Relaxed structures from a DFT study of interstitial H near the interface of pseudomorphic Al0.25Ga0.75N on GaN(0001)

They can include metastable forms and reference structures, such as a clean host or a free molecule. Learned potentials proposed many of the starting structures, and made any amorphous part.

A periodic cell (Al20Ga140HN160, charge +1), relaxed in r2SCAN:
321
Lattice="12.7344 0 0 0 11.0283 0 0 0 25.7721" pbc="T T T"
N 3.17 1.837 0.687
N 6.353 1.837 0.697
N 9.539 1.836 0.661
N 12.725 1.837 0.713
N 1.584 4.591 0.714
N 4.771 4.591 0.713
N 7.952 4.592 0.711
N 11.138 4.592 0.71
N 3.177 7.35 0.714
N 6.361 7.349 0.668
N 9.545 7.354 0.711
N 12.729 7.35 0.665
N 1.587 10.105 0.714
N 4.766 10.098 0.739
N 7.952 10.107 0.712
N 11.134 10.107 0.71
Ga 7.954 0.922 1.341
Ga 11.126 0.92 1.343
Ga 9.546 3.668 1.342
Ga 1.577 6.433 1.346
Ga 4.776 6.434 1.347
Ga 7.95 6.435 1.345
Ga 11.142 6.435 1.342
Ga 12.725 9.181 1.344
Ga 1.581 0.917 1.355
Ga 4.762 0.92 1.352
Ga 3.176 3.674 1.354
Ga 6.361 3.674 1.354
Ga 12.726 3.675 1.357
Ga 3.168 9.181 1.369
Ga 6.368 9.176 1.357
Ga 9.545 9.189 1.355
N 1.586 0.917 3.3
N 4.768 0.919 3.297
N 7.953 0.92 3.291
N 11.134 0.919 3.293
N 3.179 3.674 3.3
N 6.362 3.673 3.299
N 9.546 3.672 3.292
N 12.729 3.675 3.302
N 1.585 6.432 3.295
N 4.773 6.433 3.296
N 7.953 6.433 3.294
N 11.139 6.433 3.293
N 3.176 9.187 3.31
N 6.364 9.185 3.301
N 9.545 9.19 3.301
N 12.728 9.187 3.294
Ga 3.177 1.837 3.943
Ga 6.362 1.836 3.939
Ga 9.545 1.837 3.938
Ga 12.727 1.836 3.938
Ga 1.586 4.595 3.939
Ga 4.771 4.594 3.939
Ga 7.956 4.594 3.935
Ga 11.137 4.595 3.936
Ga 3.178 7.347 3.941
Ga 6.364 7.349 3.943
Ga 9.546 7.35 3.936
Ga 12.729 7.351 3.94
Ga 1.583 10.107 3.942
Ga 4.771 10.107 3.94
Ga 7.955 10.11 3.938
Ga 11.138 10.109 3.936
N 3.18 1.837 5.891
N 6.364 1.837 5.889
N 9.547 1.838 5.888
N 12.731 1.837 5.889
N 1.589 4.595 5.889
N 4.773 4.595 5.889
N 7.956 4.595 5.887
N 11.139 4.595 5.887
N 3.181 7.351 5.891
N 6.364 7.351 5.892
N 9.548 7.352 5.887
N 12.732 7.352 5.889
N 1.588 10.109 5.891
N 4.773 10.109 5.89
N 7.956 10.11 5.888
N 11.14 10.109 5.887
Ga 1.588 0.919 6.528
Ga 4.773 0.918 6.529
Ga 7.956 0.919 6.528
Ga 11.139 0.918 6.527
Ga 3.181 3.676 6.528
Ga 6.365 3.676 6.528
Ga 9.548 3.676 6.526
Ga 12.731 3.676 6.527
Ga 1.589 6.433 6.529
Ga 4.772 6.432 6.529
Ga 7.957 6.432 6.527
Ga 11.139 6.433 6.526
Ga 3.181 9.189 6.529
Ga 6.365 9.191 6.528
Ga 9.548 9.19 6.527
Ga 12.731 9.19 6.528
N 1.591 0.919 8.48
N 4.775 0.92 8.48
N 7.958 0.92 8.48
N 11.142 0.919 8.479
N -0.001 3.677 8.481
N 3.183 3.677 8.48
N 6.366 3.677 8.482
N 9.55 3.677 8.479
N 1.591 6.434 8.48
N 4.774 6.433 8.481
N 7.959 6.434 8.479
N 11.142 6.434 8.478
N -0.001 9.191 8.48
N 3.183 9.191 8.483
N 6.366 9.191 8.48
N 9.55 9.191 8.481
Ga 0 1.838 9.116
Ga 3.183 1.839 9.115
Ga 6.367 1.838 9.117
Ga 9.551 1.839 9.113
Ga 1.592 4.596 9.117
Ga 4.774 4.596 9.117
Ga 7.96 4.596 9.116
Ga 11.141 4.597 9.115
Ga -0.001 7.353 9.114
Ga 3.183 7.352 9.117
Ga 6.367 7.353 9.113
Ga 9.551 7.352 9.115
Ga 1.59 10.111 9.117
Ga 4.776 10.111 9.117
Ga 7.957 10.111 9.116
Ga 11.143 10.111 9.116
N 0.003 1.837 11.072
N 3.186 1.839 11.068
N 6.369 1.837 11.073
N 9.553 1.839 11.066
N 1.596 4.598 11.072
N 4.774 4.598 11.073
N 7.963 4.598 11.071
N 11.143 4.598 11.07
N 0.002 7.354 11.067
N 3.185 7.352 11.073
N 6.368 7.354 11.066
N 9.553 7.351 11.07
N 1.591 10.112 11.073
N 4.779 10.113 11.073
N 7.958 10.112 11.072
N 11.147 10.112 11.071
Ga 1.595 0.921 11.708
Ga 4.775 0.922 11.708
Ga 7.963 0.922 11.706
Ga 11.144 0.921 11.705
Ga 0.002 3.678 11.696
Ga 3.185 3.675 11.707
Ga 6.369 3.678 11.696
Ga 9.554 3.677 11.703
Ga 1.592 6.435 11.708
Ga 4.778 6.437 11.706
Ga 7.959 6.437 11.704
Ga 11.146 6.436 11.706
Ga 0.002 9.19 11.707
Ga 3.185 9.192 11.697
Ga 6.368 9.19 11.706
Ga 9.553 9.192 11.694
N 0.005 3.678 13.646
N 6.371 3.68 13.646
N 3.187 9.193 13.648
N 9.556 9.193 13.642
N 1.628 0.939 13.671
N 4.749 0.939 13.672
N 7.995 0.94 13.669
N 11.118 0.939 13.667
N 3.186 3.641 13.669
N 9.557 3.644 13.664
N 1.564 6.452 13.67
N 4.809 6.455 13.668
N 7.932 6.457 13.666
N 11.178 6.454 13.668
N 0.004 9.157 13.669
N 6.369 9.157 13.668
Ga 0.005 1.841 14.28
Al 3.188 1.84 14.27
Ga 6.372 1.842 14.277
Al 9.559 1.843 14.26
Ga 1.596 4.597 14.28
Ga 4.776 4.6 14.274
Ga 7.967 4.601 14.271
Ga 11.148 4.598 14.278
Al 0.004 7.354 14.268
Ga 3.186 7.355 14.28
Al 6.37 7.355 14.266
Ga 9.556 7.356 14.277
Ga 1.595 10.111 14.281
Ga 4.778 10.111 14.28
Ga 7.963 10.109 14.273
Ga 11.147 10.112 14.278
N 3.191 1.84 16.171
N 9.564 1.845 16.156
N 0.009 1.876 16.241
N 6.377 1.88 16.244
N 1.569 4.578 16.242
N 4.806 4.584 16.234
N 7.942 4.588 16.229
N 11.182 4.581 16.238
N 0.005 7.355 16.165
N 3.187 7.391 16.242
N 6.371 7.357 16.163
N 9.559 7.393 16.237
N 1.626 10.094 16.243
N 4.748 10.095 16.245
N 7.995 10.089 16.233
N 11.117 10.095 16.239
Ga 1.602 0.923 16.839
Ga 4.776 0.925 16.832
Ga 7.986 0.92 16.811
Ga 11.145 0.925 16.834
Al 0.006 3.679 16.834
Ga 3.19 3.672 16.84
Al 6.377 3.698 16.808
Ga 9.559 3.675 16.832
Ga 1.588 6.437 16.837
Ga 4.785 6.442 16.835
Ga 7.961 6.446 16.832
Ga 11.153 6.439 16.837
Ga 0.003 9.184 16.838
Al 3.184 9.191 16.835
Ga 6.372 9.186 16.835
Al 9.557 9.193 16.832
N 0.007 3.678 18.73
N 6.384 3.713 18.698
N 3.185 9.191 18.734
N 9.554 9.198 18.728
N 1.635 0.937 18.806
N 4.77 0.949 18.815
N 8.023 0.934 18.772
N 11.119 0.941 18.797
N 3.195 3.633 18.81
N 9.558 3.643 18.795
N 1.56 6.448 18.799
N 4.813 6.456 18.799
N 7.933 6.47 18.793
N 11.179 6.456 18.798
N 0.002 9.152 18.802
N 6.368 9.159 18.803
Ga 6.424 1.877 19.277
Ga 0.004 1.848 19.391
Al 3.195 1.833 19.393
Al 9.566 1.845 19.391
Ga 1.592 4.589 19.401
Ga 4.791 4.597 19.392
Ga 7.973 4.616 19.388
Ga 11.156 4.597 19.398
Al 0.002 7.351 19.4
Ga 3.184 7.351 19.392
Al 6.371 7.356 19.398
Ga 9.559 7.368 19.397
Ga 1.596 10.103 19.399
Ga 4.772 10.106 19.383
Ga 7.969 10.108 19.391
Ga 11.14 10.11 19.398
N 3.17 1.819 21.304
N 9.54 1.845 21.287
N 6.53 2.032 21.254
N 0.001 7.347 21.292
N 6.365 7.353 21.293
H 5.531 1.877 21.372
N 12.713 1.881 21.355
N 1.567 4.554 21.364
N 4.82 4.57 21.36
N 7.97 4.632 21.351
N 11.184 4.581 21.36
N 3.17 7.346 21.355
N 9.561 7.411 21.358
N 4.707 10.014 21.359
N 1.618 10.082 21.369
N 7.975 10.096 21.358
N 11.105 10.098 21.36
Ga 1.52 0.912 21.974
Ga 7.99 0.906 21.976
Ga 11.12 0.925 21.968
Ga 3.192 3.673 21.986
Ga 9.564 3.68 21.966
Al 12.732 3.677 21.971
Al 6.427 3.797 21.977
Ga 1.57 6.411 21.97
Ga 4.781 6.435 21.97
Ga 11.147 6.44 21.968
Ga 7.973 6.472 21.971
Al 3.132 9.107 21.971
Ga 6.372 9.167 21.982
Al 9.55 9.199 21.968
Ga 12.716 9.173 21.971
Ga 4.374 0.639 22.156
N 1.616 0.936 23.926
N 7.976 0.939 23.916
N 11.095 0.939 23.922
N 3.182 3.63 23.934
N 9.547 3.636 23.921
N 6.367 3.681 23.854
N 12.73 3.672 23.862
N 1.549 6.446 23.925
N 4.806 6.45 23.925
N 7.922 6.457 23.925
N 11.171 6.453 23.923
N 6.359 9.146 23.932
N 12.725 9.147 23.925
N 3.174 9.181 23.862
N 9.54 9.195 23.86
N 4.707 0.912 23.976
Al 9.543 1.841 24.541
Ga 12.716 1.844 24.541
Ga 6.365 1.851 24.526
Ga 1.578 4.59 24.54
Ga 4.776 4.593 24.541
Ga 7.962 4.599 24.54
Ga 11.142 4.594 24.534
Ga 3.173 7.34 24.542
Al 6.365 7.343 24.548
Al 12.726 7.349 24.543
Ga 9.549 7.36 24.536
Ga 1.582 10.099 24.542
Ga 7.957 10.104 24.541
Ga 11.13 10.107 24.535
Al 3.146 1.851 24.584
Ga 4.766 10.053 24.589

A periodic cell (Al20Ga140HN160, charge +1), relaxed in r2SCAN:
321
Lattice="12.7344 0 0 0 11.0283 0 0 0 25.7721" pbc="T T T"
N 0.007 1.838 0.713
N 3.192 1.837 0.661
N 6.379 1.838 0.697
N 9.562 1.838 0.687
N 1.594 4.594 0.709
N 4.78 4.593 0.711
N 7.961 4.593 0.713
N 11.148 4.592 0.713
N 0.003 7.351 0.665
N 3.187 7.355 0.711
N 6.37 7.35 0.668
N 9.555 7.351 0.714
N 1.598 10.109 0.709
N 4.78 10.109 0.712
N 7.966 10.099 0.738
N 11.145 10.107 0.714
Ga 1.605 0.921 1.343
Ga 4.777 0.923 1.341
Ga 3.185 3.669 1.342
Ga 1.59 6.436 1.342
Ga 4.781 6.436 1.344
Ga 7.956 6.435 1.347
Ga 11.154 6.434 1.345
Ga 0.007 9.182 1.343
Ga 7.97 0.921 1.351
Ga 11.15 0.918 1.354
Ga 0.005 3.676 1.356
Ga 6.37 3.675 1.354
Ga 9.555 3.675 1.353
Ga 3.186 9.19 1.355
Ga 6.364 9.177 1.356
Ga 9.563 9.182 1.369
N 1.597 0.92 3.293
N 4.778 0.921 3.29
N 7.963 0.92 3.297
N 11.145 0.919 3.3
N 0.002 3.676 3.302
N 3.185 3.674 3.292
N 6.369 3.674 3.299
N 9.553 3.675 3.299
N 1.592 6.434 3.293
N 4.779 6.434 3.294
N 7.959 6.434 3.296
N 11.147 6.434 3.295
N 0.003 9.188 3.294
N 3.186 9.191 3.3
N 6.368 9.187 3.301
N 9.555 9.188 3.309
Ga 0.005 1.838 3.938
Ga 3.187 1.838 3.938
Ga 6.369 1.837 3.939
Ga 9.554 1.838 3.942
Ga 1.595 4.596 3.935
Ga 4.776 4.595 3.935
Ga 7.96 4.595 3.939
Ga 11.145 4.596 3.939
Ga 6.368 7.35 3.943
Ga 9.553 7.348 3.941
Ga 0.003 7.352 3.939
Ga 3.185 7.351 3.935
Ga 1.593 10.11 3.936
Ga 4.777 10.111 3.938
Ga 7.96 10.108 3.94
Ga 11.148 10.108 3.942
N 0.001 1.839 5.888
N 3.185 1.839 5.888
N 6.367 1.839 5.888
N 9.551 1.839 5.891
N 1.593 4.596 5.887
N 4.775 4.596 5.886
N 7.959 4.596 5.889
N 11.143 4.596 5.889
N 0 7.353 5.889
N 3.184 7.353 5.887
N 6.367 7.352 5.891
N 9.551 7.352 5.89
N 1.592 10.11 5.887
N 4.776 10.111 5.888
N 7.959 10.11 5.889
N 11.144 10.11 5.891
Ga 1.592 0.92 6.526
Ga 4.776 0.92 6.527
Ga 7.959 0.92 6.528
Ga 11.143 0.92 6.528
Ga 0 3.677 6.527
Ga 3.183 3.677 6.526
Ga 6.367 3.677 6.527
Ga 9.551 3.677 6.528
Ga 1.592 6.434 6.526
Ga 4.774 6.433 6.526
Ga 7.959 6.433 6.529
Ga 11.143 6.434 6.528
Ga 0.001 9.191 6.528
Ga 3.183 9.191 6.526
Ga 6.367 9.192 6.527
Ga 9.551 9.191 6.528
N 1.589 0.921 8.479
N 4.773 0.921 8.479
N 7.956 0.921 8.48
N 11.14 0.92 8.48
N 3.181 3.678 8.478
N 6.365 3.678 8.482
N 9.548 3.678 8.48
N 12.732 3.678 8.481
N 1.589 6.435 8.478
N 4.773 6.435 8.478
N 7.957 6.435 8.48
N 11.14 6.435 8.48
N 3.181 9.192 8.48
N 6.365 9.193 8.479
N 9.549 9.192 8.482
N 12.732 9.192 8.479
Ga 3.181 1.84 9.113
Ga 6.365 1.839 9.117
Ga 9.549 1.84 9.114
Ga 12.732 1.839 9.116
Ga 1.59 4.598 9.114
Ga 4.772 4.598 9.115
Ga 7.958 4.597 9.117
Ga 11.139 4.598 9.116
Ga 3.181 7.353 9.114
Ga 6.365 7.354 9.113
Ga 9.549 7.353 9.117
Ga 12.732 7.354 9.114
Ga 1.588 10.112 9.115
Ga 4.774 10.112 9.115
Ga 7.956 10.112 9.117
Ga 11.142 10.112 9.117
N 3.179 1.841 11.066
N 6.363 1.838 11.073
N 9.546 1.84 11.067
N 12.729 1.838 11.071
N 1.588 4.599 11.07
N 4.769 4.6 11.071
N 7.957 4.599 11.072
N 11.136 4.599 11.072
N 3.179 7.352 11.069
N 6.363 7.356 11.065
N 9.547 7.353 11.072
N 12.73 7.355 11.066
N 1.584 10.113 11.07
N 4.774 10.113 11.071
N 7.953 10.114 11.073
N 11.14 10.113 11.073
Ga 1.587 0.922 11.705
Ga 4.769 0.923 11.706
Ga 7.956 0.923 11.708
Ga 11.136 0.923 11.708
Ga 3.178 3.678 11.703
Ga 6.362 3.679 11.695
Ga 9.547 3.676 11.707
Ga 12.729 3.679 11.696
Ga 1.585 6.437 11.706
Ga 4.772 6.439 11.704
Ga 7.953 6.438 11.706
Ga 11.14 6.437 11.707
Ga 3.178 9.193 11.693
Ga 6.363 9.191 11.706
Ga 9.547 9.193 11.697
Ga 12.729 9.191 11.707
N 6.36 3.681 13.646
N 12.726 3.679 13.645
N 3.175 9.194 13.642
N 9.545 9.194 13.648
N 1.613 0.94 13.666
N 4.737 0.941 13.669
N 7.983 0.941 13.672
N 11.104 0.94 13.671
N 3.174 3.645 13.664
N 9.545 3.642 13.669
N 1.554 6.455 13.667
N 4.8 6.458 13.665
N 7.923 6.456 13.667
N 11.167 6.454 13.67
N 6.362 9.159 13.668
N 12.727 9.158 13.669
Al 3.173 1.844 14.26
Ga 6.359 1.843 14.276
Al 9.544 1.842 14.269
Ga 12.726 1.842 14.279
Ga 1.583 4.599 14.278
Ga 4.764 4.603 14.271
Ga 7.955 4.601 14.274
Ga 11.136 4.598 14.28
Ga 3.175 7.357 14.277
Al 6.361 7.356 14.265
Ga 9.545 7.356 14.28
Al 12.728 7.356 14.268
Ga 1.585 10.113 14.278
Ga 4.768 10.11 14.273
Ga 7.953 10.113 14.28
Ga 11.137 10.112 14.281
N 3.167 1.846 16.155
N 9.541 1.841 16.171
N 6.355 1.882 16.243
N 12.723 1.877 16.241
N 1.55 4.582 16.238
N 4.79 4.59 16.228
N 7.925 4.585 16.233
N 11.163 4.579 16.242
N 3.173 7.394 16.236
N 6.361 7.358 16.163
N 9.545 7.392 16.242
N 12.727 7.356 16.165
N 1.614 10.096 16.238
N 4.737 10.09 16.233
N 7.984 10.097 16.245
N 11.105 10.095 16.242
Ga 1.587 0.926 16.834
Ga 4.746 0.921 16.81
Ga 7.955 0.927 16.832
Ga 11.129 0.924 16.839
Ga 3.172 3.676 16.831
Al 6.354 3.699 16.808
Ga 9.541 3.674 16.839
Al 12.725 3.68 16.834
Ga 1.578 6.44 16.836
Ga 4.771 6.447 16.832
Ga 7.946 6.443 16.835
Ga 11.143 6.438 16.837
Al 3.174 9.194 16.831
Ga 6.359 9.187 16.834
Al 9.547 9.193 16.834
Ga 12.729 9.186 16.838
N 6.347 3.715 18.698
N 12.724 3.679 18.73
N 3.177 9.199 18.727
N 9.546 9.192 18.733
N 1.612 0.942 18.796
N 4.709 0.935 18.771
N 7.962 0.95 18.815
N 11.096 0.938 18.806
N 3.173 3.645 18.795
N 9.536 3.634 18.809
N 11.171 6.449 18.799
N 1.553 6.456 18.798
N 4.799 6.471 18.793
N 7.918 6.457 18.799
N 6.363 9.16 18.802
N 12.729 9.153 18.801
Ga 6.308 1.878 19.276
Al 3.166 1.846 19.391
Al 9.537 1.834 19.392
Ga 12.728 1.849 19.39
Ga 1.575 4.598 19.398
Ga 4.758 4.617 19.387
Ga 7.941 4.598 19.392
Ga 11.139 4.59 19.401
Ga 3.172 7.369 19.397
Al 6.36 7.357 19.398
Ga 9.548 7.352 19.391
Al 12.729 7.352 19.399
Ga 1.591 10.111 19.398
Ga 4.763 10.109 19.39
Ga 7.959 10.108 19.383
Ga 11.136 10.104 19.399
N 3.192 1.847 21.286
N 9.562 1.821 21.303
N 6.202 2.033 21.253
N 12.731 7.348 21.292
N 6.366 7.354 21.293
N 0.019 1.882 21.355
H 7.2 1.876 21.374
N 1.548 4.582 21.359
N 4.761 4.633 21.351
N 7.912 4.571 21.36
N 11.164 4.555 21.364
N 9.562 7.348 21.354
N 3.171 7.412 21.358
N 8.024 10.015 21.359
N 1.627 10.099 21.36
N 4.757 10.097 21.358
N 11.114 10.083 21.368
Ga 1.611 0.926 21.967
Ga 4.742 0.908 21.975
Ga 11.212 0.913 21.974
Al 0 3.678 21.971
Ga 3.168 3.682 21.966
Ga 9.539 3.674 21.986
Al 6.304 3.799 21.977
Ga 1.585 6.441 21.968
Ga 7.951 6.436 21.969
Ga 11.162 6.412 21.97
Ga 4.758 6.474 21.97
Al 9.599 9.108 21.971
Ga 0.015 9.174 21.97
Al 3.181 9.201 21.968
Ga 6.36 9.168 21.982
Ga 8.358 0.64 22.156
N 1.636 0.94 23.922
N 4.755 0.94 23.916
N 11.116 0.937 23.926
N 3.185 3.637 23.92
N 9.55 3.631 23.933
N 0.002 3.674 23.862
N 6.365 3.682 23.853
N 11.183 6.447 23.924
N 1.561 6.454 23.923
N 4.809 6.458 23.925
N 7.926 6.451 23.924
N 0.006 9.148 23.925
N 6.372 9.147 23.932
N 3.191 9.196 23.859
N 9.557 9.182 23.862
N 8.025 0.913 23.976
Ga 0.016 1.845 24.54
Al 3.189 1.843 24.54
Ga 6.367 1.852 24.525
Ga 1.589 4.595 24.534
Ga 4.769 4.6 24.54
Ga 7.956 4.595 24.541
Ga 11.154 4.592 24.54
Al 0.005 7.35 24.543
Al 6.366 7.345 24.547
Ga 9.558 7.341 24.541
Ga 3.183 7.361 24.536
Ga 1.601 10.108 24.534
Ga 4.774 10.105 24.541
Ga 11.15 10.1 24.541
Al 9.585 1.853 24.584
Ga 7.966 10.055 24.589

A periodic cell (Al20Ga140HN160, net moment 1 μB), relaxed in r2SCAN:
321
Lattice="12.7344 0 0 0 11.0283 0 0 0 25.7721" pbc="T T T"
N 0.006 1.842 0.71
N 3.187 1.84 0.667
N 6.371 1.841 0.719
N 9.554 1.839 0.664
N 1.589 4.598 0.724
N 4.779 4.596 0.72
N 7.958 4.595 0.713
N 11.145 4.596 0.711
N 0.001 7.356 0.665
N 3.185 7.355 0.714
N 6.369 7.352 0.667
N 9.552 7.356 0.71
N 1.597 10.113 0.71
N 4.777 10.106 0.724
N 7.963 10.109 0.712
N 11.143 10.111 0.709
Ga 1.6 0.925 1.348
Ga 4.774 0.922 1.349
Ga 7.97 0.922 1.346
Ga 11.139 0.923 1.343
Ga 3.184 3.673 1.35
Ga 9.552 3.671 1.343
Ga 1.586 6.442 1.35
Ga 4.783 6.44 1.349
Ga 7.957 6.437 1.344
Ga 11.149 6.439 1.343
Ga 0.001 9.188 1.343
Ga 6.374 9.182 1.349
Ga 6.371 3.678 1.361
Ga 12.732 3.678 1.361
Ga 3.184 9.19 1.362
Ga 9.553 9.191 1.354
N 1.595 0.921 3.296
N 4.775 0.921 3.297
N 7.963 0.92 3.296
N 11.143 0.921 3.293
N 0 3.676 3.305
N 3.184 3.675 3.298
N 6.368 3.677 3.306
N 9.552 3.675 3.294
N 1.591 6.436 3.298
N 4.778 6.436 3.298
N 7.959 6.435 3.295
N 11.146 6.435 3.294
N 0.002 9.19 3.294
N 3.184 9.191 3.306
N 6.37 9.188 3.298
N 9.553 9.191 3.301
Ga 0.001 1.838 3.938
Ga 3.185 1.839 3.943
Ga 6.37 1.838 3.939
Ga 9.553 1.839 3.94
Ga 1.593 4.597 3.938
Ga 4.776 4.597 3.939
Ga 7.962 4.597 3.938
Ga 11.142 4.597 3.937
Ga 0 7.354 3.941
Ga 3.184 7.352 3.94
Ga 6.369 7.352 3.942
Ga 9.552 7.352 3.936
Ga 1.591 10.111 3.939
Ga 4.778 10.11 3.939
Ga 7.961 10.11 3.938
Ga 11.145 10.111 3.936
N 0 1.838 5.89
N 3.184 1.838 5.892
N 6.367 1.838 5.89
N 9.551 1.838 5.89
N 1.592 4.596 5.89
N 4.775 4.596 5.89
N 7.959 4.596 5.889
N 11.142 4.596 5.889
N 0 7.353 5.891
N 3.184 7.352 5.891
N 6.367 7.352 5.892
N 9.551 7.352 5.888
N 1.591 10.11 5.89
N 4.776 10.11 5.89
N 7.959 10.11 5.889
N 11.143 10.11 5.888
Ga 1.591 0.919 6.529
Ga 4.776 0.919 6.528
Ga 7.959 0.919 6.527
Ga 11.143 0.919 6.527
Ga -0.001 3.676 6.527
Ga 3.183 3.677 6.529
Ga 6.367 3.676 6.528
Ga 9.551 3.677 6.527
Ga 1.591 6.433 6.528
Ga 4.775 6.433 6.529
Ga 7.96 6.433 6.527
Ga 11.142 6.434 6.527
Ga -0.001 9.191 6.528
Ga 3.183 9.191 6.528
Ga 6.367 9.191 6.528
Ga 9.551 9.19 6.527
N 1.591 0.919 8.482
N 4.775 0.919 8.481
N 7.958 0.918 8.481
N 11.142 0.918 8.48
N -0.001 3.676 8.483
N 3.183 3.676 8.482
N 6.366 3.676 8.483
N 9.55 3.676 8.48
N 1.591 6.433 8.481
N 4.774 6.433 8.481
N 7.959 6.433 8.48
N 11.141 6.433 8.48
N -0.001 9.19 8.48
N 3.183 9.19 8.484
N 6.366 9.19 8.481
N 9.55 9.19 8.482
Ga 3.183 1.838 9.115
Ga 6.366 1.836 9.117
Ga 9.55 1.838 9.114
Ga 12.733 1.836 9.117
Ga 1.592 4.595 9.117
Ga 4.773 4.595 9.117
Ga 7.959 4.595 9.116
Ga 11.14 4.596 9.116
Ga 3.183 7.35 9.116
Ga 6.367 7.352 9.114
Ga 9.55 7.351 9.116
Ga 12.733 7.352 9.114
Ga 1.589 10.11 9.117
Ga 4.776 10.11 9.117
Ga 7.957 10.109 9.116
Ga 11.142 10.109 9.116
N 3.181 1.837 11.069
N 6.365 1.834 11.074
N 9.548 1.837 11.068
N 12.732 1.834 11.073
N 1.592 4.596 11.073
N 4.771 4.595 11.074
N 7.959 4.596 11.073
N 11.137 4.596 11.072
N 3.181 7.348 11.072
N 9.548 7.349 11.073
N 6.365 7.351 11.068
N 12.732 7.351 11.067
N 1.587 10.11 11.073
N 4.776 10.11 11.074
N 7.955 10.11 11.073
N 11.142 10.11 11.073
Ga 1.591 0.919 11.707
Ga 4.772 0.919 11.708
Ga 7.959 0.919 11.707
Ga 11.138 0.919 11.707
Ga 3.181 3.673 11.708
Ga 6.365 3.675 11.696
Ga 9.548 3.673 11.708
Ga 12.731 3.676 11.695
Ga 1.587 6.434 11.706
Ga 4.775 6.433 11.707
Ga 7.955 6.433 11.708
Ga 11.141 6.433 11.707
Ga 3.181 9.189 11.695
Ga 6.366 9.187 11.707
Ga 9.548 9.189 11.696
Ga 12.731 9.187 11.706
N 6.365 3.675 13.646
N 12.729 3.676 13.645
N 3.181 9.187 13.645
N 9.548 9.188 13.646
N 1.619 0.935 13.672
N 4.741 0.935 13.672
N 7.987 0.935 13.67
N 11.107 0.935 13.669
N 3.18 3.639 13.672
N 9.547 3.639 13.67
N 4.804 6.45 13.67
N 7.925 6.449 13.671
N 11.17 6.45 13.67
N 1.557 6.451 13.669
N 6.366 9.152 13.67
N 12.73 9.152 13.669
Al 3.18 1.836 14.267
Ga 6.366 1.838 14.278
Al 9.547 1.837 14.268
Ga 12.728 1.838 14.275
Ga 1.586 4.595 14.276
Ga 4.774 4.594 14.278
Ga 7.955 4.593 14.281
Ga 11.138 4.594 14.28
Ga 3.181 7.35 14.278
Al 6.365 7.35 14.268
Ga 9.547 7.351 14.281
Al 12.73 7.35 14.267
Ga 1.588 10.104 14.275
Ga 4.773 10.104 14.276
Ga 7.957 10.107 14.28
Ga 11.138 10.107 14.28
N 3.178 1.835 16.169
N 9.546 1.837 16.165
N 6.366 1.873 16.24
N 12.725 1.874 16.237
N 1.553 4.578 16.237
N 4.804 4.577 16.24
N 7.923 4.574 16.242
N 11.167 4.576 16.24
N 6.365 7.349 16.166
N 3.18 7.385 16.24
N 9.547 7.386 16.241
N 12.729 7.35 16.164
N 1.619 10.085 16.237
N 4.742 10.084 16.238
N 7.987 10.089 16.241
N 11.107 10.09 16.241
Ga 1.582 0.914 16.813
Ga 4.774 0.914 16.821
Ga 7.963 0.919 16.837
Ga 11.129 0.92 16.836
Ga 3.177 3.677 16.821
Al 6.363 3.674 16.836
Ga 9.545 3.668 16.839
Al 12.727 3.677 16.831
Ga 1.58 6.438 16.836
Ga 4.779 6.437 16.837
Ga 7.95 6.433 16.84
Ga 11.143 6.435 16.839
Al 3.181 9.186 16.831
Ga 6.367 9.179 16.837
Al 9.547 9.187 16.836
Ga 12.727 9.18 16.835
N 6.358 3.671 18.736
N 12.728 3.677 18.729
N 3.181 9.187 18.729
N 9.549 9.188 18.731
N 1.599 0.924 18.785
N 4.737 0.929 18.788
N 7.989 0.935 18.802
N 11.103 0.937 18.8
N 3.172 3.637 18.788
N 9.545 3.636 18.8
N 7.923 6.448 18.801
N 1.554 6.453 18.799
N 4.804 6.45 18.801
N 11.172 6.451 18.8
N 6.366 9.147 18.8
N 12.73 9.15 18.799
Al 3.152 1.819 19.278
Ga 6.368 1.836 19.393
Al 9.546 1.839 19.399
Ga 12.721 1.848 19.386
Ga 1.576 4.595 19.391
Ga 4.774 4.596 19.393
Ga 7.949 4.589 19.403
Ga 11.139 4.594 19.401
Al 6.367 7.347 19.399
Ga 3.179 7.355 19.4
Ga 9.547 7.356 19.402
Al 12.728 7.352 19.397
Ga 1.593 10.095 19.387
Ga 4.771 10.096 19.392
Ga 7.964 10.101 19.402
Ga 11.133 10.105 19.399
H 4.176 2.413 20.974
N 3.308 1.909 21.226
N 9.556 1.842 21.29
N 6.371 7.34 21.29
N 12.729 7.365 21.289
N 0.023 1.887 21.354
N 6.355 1.865 21.368
N 1.531 4.6 21.358
N 4.79 4.567 21.369
N 7.918 4.569 21.364
N 11.169 4.579 21.362
N 3.18 7.388 21.363
N 9.549 7.391 21.362
N 1.645 10.107 21.355
N 4.752 10.056 21.359
N 7.995 10.089 21.363
N 11.114 10.097 21.361
Ga 4.858 0.808 22.044
Ga 1.53 0.885 21.997
Ga 7.981 0.92 21.971
Ga 11.131 0.925 21.969
Al 6.367 3.675 21.983
Ga 9.546 3.671 21.972
Al 12.72 3.689 21.975
Ga 3.126 3.801 22.044
Ga 4.787 6.445 21.972
Ga 7.957 6.43 21.971
Ga 11.145 6.441 21.97
Ga 1.57 6.464 21.974
Al 3.189 9.178 21.976
Ga 6.389 9.157 21.973
Al 9.555 9.19 21.97
Ga 12.728 9.186 21.97
N 7.999 0.94 23.924
N 11.117 0.945 23.921
N 1.645 0.95 23.911
N 9.551 3.637 23.925
N 0.001 3.681 23.863
N 6.365 3.675 23.869
N 1.556 6.457 23.927
N 4.812 6.454 23.925
N 7.926 6.452 23.925
N 11.18 6.458 23.924
N 6.372 9.147 23.927
N 0.008 9.158 23.922
N 3.189 9.19 23.863
N 9.556 9.193 23.86
N 4.748 0.929 23.951
N 3.177 3.646 23.951
Al 9.556 1.841 24.543
Ga 12.733 1.855 24.541
Ga 7.959 4.595 24.538
Ga 11.142 4.599 24.536
Al 6.373 7.35 24.547
Al -0.001 7.358 24.545
Ga 3.185 7.354 24.54
Ga 9.552 7.36 24.535
Ga 1.604 10.102 24.541
Ga 7.969 10.107 24.537
Ga 11.141 10.11 24.535
Al 3.193 1.843 24.554
Ga 6.384 1.847 24.551
Ga 1.57 4.606 24.56
Ga 4.791 4.601 24.552
Ga 4.777 10.086 24.56
